Relaxed surfaces of CoRu3 (P-6m2)

Miller indices refer to the conventional cell with roughly a = 2.7 Å, c = 8.3 Å. A slab's termination, or an adsorbate's site, needn't be the most stable one. Unless it was free, the lattice is the bulk crystal's, which may come from another functional.

A (0001) slab (2 Co and 6 Ru atoms, net moment 3.2 μB), relaxed in RPBE with the first 4 atoms held:
8
Lattice="2.7081 0 0 -1.3541 2.3453 0 0 0 29.1996" pbc="T T F"
Co 0 0 6.019
Ru 0 1.564 8.03
Ru 0 0 10.173
Ru 0 1.564 12.313
Co 0 0 14.384
Ru 0 1.564 16.466
Ru 0 0 18.609
Ru 0 1.564 20.693

A (0001) slab with H added as an adsorbate (14 Co, 1 H and 42 Ru atoms, net moment 21.8 μB), relaxed in RPBE with the first 28 atoms held:
57
Lattice="-1.3541 7.0359 0 -6.7703 2.3453 0 0 0 29.1996" pbc="T T F"
Co 0 0 6.019
Co -4.062 2.345 6.019
Co -1.354 2.345 6.019
Co -5.416 4.691 6.019
Co -2.708 4.691 6.019
Co -6.77 7.036 6.019
Co -4.062 7.036 6.019
Ru -2.708 1.564 8.03
Ru -6.77 3.909 8.03
Ru -4.062 3.909 8.03
Ru -1.354 3.909 8.03
Ru -5.416 6.254 8.03
Ru -2.708 6.254 8.03
Ru -6.77 8.599 8.03
Ru 0 0 10.173
Ru -4.062 2.345 10.173
Ru -1.354 2.345 10.173
Ru -5.416 4.691 10.173
Ru -2.708 4.691 10.173
Ru -6.77 7.036 10.173
Ru -4.062 7.036 10.173
Ru -2.708 1.564 12.313
Ru -6.77 3.909 12.313
Ru -4.062 3.909 12.313
Ru -1.354 3.909 12.313
Ru -5.416 6.254 12.313
Ru -2.708 6.254 12.313
Ru -6.77 8.599 12.313
Co -0.006 0.003 14.39
Co -4.061 2.342 14.388
Co -1.354 2.339 14.39
Co -5.419 4.691 14.388
Co -2.706 4.693 14.388
Co -6.77 7.036 14.387
Co -4.057 7.039 14.39
Ru -2.707 1.563 16.472
Ru -6.771 3.908 16.472
Ru -4.062 3.909 16.457
Ru -1.353 3.909 16.466
Ru -5.417 6.255 16.466
Ru -2.708 6.255 16.472
Ru -6.771 8.598 16.466
Ru -6.769 2.344 18.619
Ru -1.354 2.347 18.619
Ru -4.067 2.352 18.605
Ru -5.408 4.692 18.605
Ru -2.711 4.683 18.605
Ru -6.77 7.036 18.605
Ru -4.064 7.035 18.619
Ru -2.717 1.571 20.717
Ru -6.759 3.913 20.717
Ru -4.062 3.909 20.7
Ru -1.351 3.923 20.696
Ru -5.43 6.25 20.696
Ru -2.71 6.243 20.717
Ru -6.76 8.59 20.696
H -1.354 0.782 21.811

A (0001) slab with H added as an adsorbate (14 Co, 1 H and 42 Ru atoms, net moment 21.5 μB), relaxed in RPBE with the first 28 atoms held:
57
Lattice="-1.3541 7.0359 0 -6.7703 2.3453 0 0 0 29.1996" pbc="T T F"
Ru -2.708 1.564 6.012
Ru -6.77 3.909 6.012
Ru -4.062 3.909 6.012
Ru -1.354 3.909 6.012
Ru -5.416 6.254 6.012
Ru -2.708 6.254 6.012
Ru -6.77 8.599 6.012
Ru 0 0 8.097
Ru -4.062 2.345 8.097
Ru -1.354 2.345 8.097
Ru -5.416 4.691 8.097
Ru -2.708 4.691 8.097
Ru -6.77 7.036 8.097
Ru -4.062 7.036 8.097
Ru -2.708 1.564 10.241
Ru -6.77 3.909 10.241
Ru -4.062 3.909 10.241
Ru -1.354 3.909 10.241
Ru -5.416 6.254 10.241
Ru -2.708 6.254 10.241
Ru -6.77 8.599 10.241
Co 0 0 12.313
Co -4.062 2.345 12.313
Co -1.354 2.345 12.313
Co -5.416 4.691 12.313
Co -2.708 4.691 12.313
Co -6.77 7.036 12.313
Co -4.062 7.036 12.313
Ru -2.709 1.563 14.388
Ru -6.77 3.909 14.387
Ru -4.062 3.909 14.387
Ru -1.354 3.909 14.388
Ru -5.416 6.254 14.388
Ru -2.708 6.255 14.388
Ru -6.771 8.599 14.387
Ru -4.061 2.344 16.532
Ru -1.356 2.343 16.533
Ru -5.416 4.692 16.532
Ru -2.709 4.693 16.533
Ru -6.767 7.036 16.533
Ru -4.062 7.036 16.533
Ru -1.355 7.036 16.532
Ru -2.717 1.565 18.689
Ru -6.775 3.909 18.669
Ru -4.059 3.913 18.669
Ru -1.354 3.909 18.672
Ru -5.414 6.246 18.689
Ru -2.702 6.261 18.689
Ru -6.768 8.595 18.669
Co -6.745 2.358 20.713
Co -4.086 2.361 20.713
Co -1.374 2.356 20.691
Co -5.418 4.662 20.713
Co -2.689 4.702 20.691
Co -6.77 7.013 20.691
Co -4.062 7.036 20.697
H -5.416 3.127 21.603

A (0001) slab with H added as an adsorbate (14 Co, 1 H and 42 Ru atoms, net moment 21.6 μB), relaxed in RPBE with the first 28 atoms held:
57
Lattice="-1.3541 7.0359 0 -6.7703 2.3453 0 0 0 29.1996" pbc="T T F"
Ru -2.708 1.564 6.012
Ru -6.77 3.909 6.012
Ru -4.062 3.909 6.012
Ru -1.354 3.909 6.012
Ru -5.416 6.254 6.012
Ru -2.708 6.254 6.012
Ru -6.77 8.599 6.012
Ru 0 0 8.097
Ru -4.062 2.345 8.097
Ru -1.354 2.345 8.097
Ru -5.416 4.691 8.097
Ru -2.708 4.691 8.097
Ru -6.77 7.036 8.097
Ru -4.062 7.036 8.097
Ru -2.708 1.564 10.241
Ru -6.77 3.909 10.241
Ru -4.062 3.909 10.241
Ru -1.354 3.909 10.241
Ru -5.416 6.254 10.241
Ru -2.708 6.254 10.241
Ru -6.77 8.599 10.241
Co 0 0 12.313
Co -4.062 2.345 12.313
Co -1.354 2.345 12.313
Co -5.416 4.691 12.313
Co -2.708 4.691 12.313
Co -6.77 7.036 12.313
Co -4.062 7.036 12.313
Ru -2.708 1.564 14.388
Ru -6.77 3.908 14.388
Ru -4.062 3.909 14.388
Ru -1.354 3.909 14.389
Ru -5.417 6.254 14.388
Ru -2.708 6.254 14.389
Ru -6.771 8.599 14.389
Ru 0 0 16.534
Ru -4.065 2.347 16.532
Ru -1.351 2.347 16.532
Ru -5.416 4.691 16.53
Ru -2.708 4.69 16.534
Ru -6.77 7.036 16.534
Ru -4.062 7.033 16.532
Ru -2.708 1.564 18.652
Ru -6.773 3.912 18.682
Ru -4.063 3.905 18.682
Ru -1.354 3.906 18.684
Ru -5.412 6.255 18.682
Ru -2.71 6.256 18.684
Ru -6.768 8.6 18.684
Co -6.746 2.339 20.697
Co -4.03 2.329 20.719
Co -1.384 2.326 20.719
Co -5.416 4.691 20.694
Co -2.715 4.714 20.697
Co -6.788 7.018 20.697
Co -4.064 7.071 20.719
H -2.708 1.564 21.644

A (0001) slab with S added as an adsorbate (14 Co, 42 Ru and 1 S atoms, net moment 21.9 μB), relaxed in RPBE with the first 28 atoms held:
57
Lattice="-1.3541 7.0359 0 -6.7703 2.3453 0 0 0 29.1996" pbc="T T F"
Co 0 0 6.019
Co -4.062 2.345 6.019
Co -1.354 2.345 6.019
Co -5.416 4.691 6.019
Co -2.708 4.691 6.019
Co -6.77 7.036 6.019
Co -4.062 7.036 6.019
Ru -2.708 1.564 8.03
Ru -6.77 3.909 8.03
Ru -4.062 3.909 8.03
Ru -1.354 3.909 8.03
Ru -5.416 6.254 8.03
Ru -2.708 6.254 8.03
Ru -6.77 8.599 8.03
Ru 0 0 10.173
Ru -4.062 2.345 10.173
Ru -1.354 2.345 10.173
Ru -5.416 4.691 10.173
Ru -2.708 4.691 10.173
Ru -6.77 7.036 10.173
Ru -4.062 7.036 10.173
Ru -2.708 1.564 12.313
Ru -6.77 3.909 12.313
Ru -4.062 3.909 12.313
Ru -1.354 3.909 12.313
Ru -5.416 6.254 12.313
Ru -2.708 6.254 12.313
Ru -6.77 8.599 12.313
Co -0.002 0.002 14.388
Co -4.06 2.345 14.39
Co -1.356 2.344 14.39
Co -5.416 4.691 14.384
Co -2.709 4.688 14.388
Co -6.767 7.036 14.388
Co -4.063 7.038 14.39
Ru -2.708 1.564 16.481
Ru -6.769 3.909 16.468
Ru -4.063 3.91 16.468
Ru -1.357 3.911 16.456
Ru -5.416 6.252 16.468
Ru -2.705 6.255 16.456
Ru -6.771 8.596 16.456
Ru -6.768 2.35 18.617
Ru -4.061 2.345 18.61
Ru -1.355 2.344 18.61
Ru -5.416 4.691 18.587
Ru -2.713 4.69 18.617
Ru -6.768 7.032 18.617
Ru -4.063 7.037 18.61
Ru -2.708 1.564 20.704
Ru -1.394 3.936 20.692
Ru -2.664 6.275 20.692
Ru -6.774 8.551 20.692
Ru -6.835 3.886 20.755
Ru -4.01 3.864 20.755
Ru -5.404 6.322 20.755
S -5.416 4.691 22.419
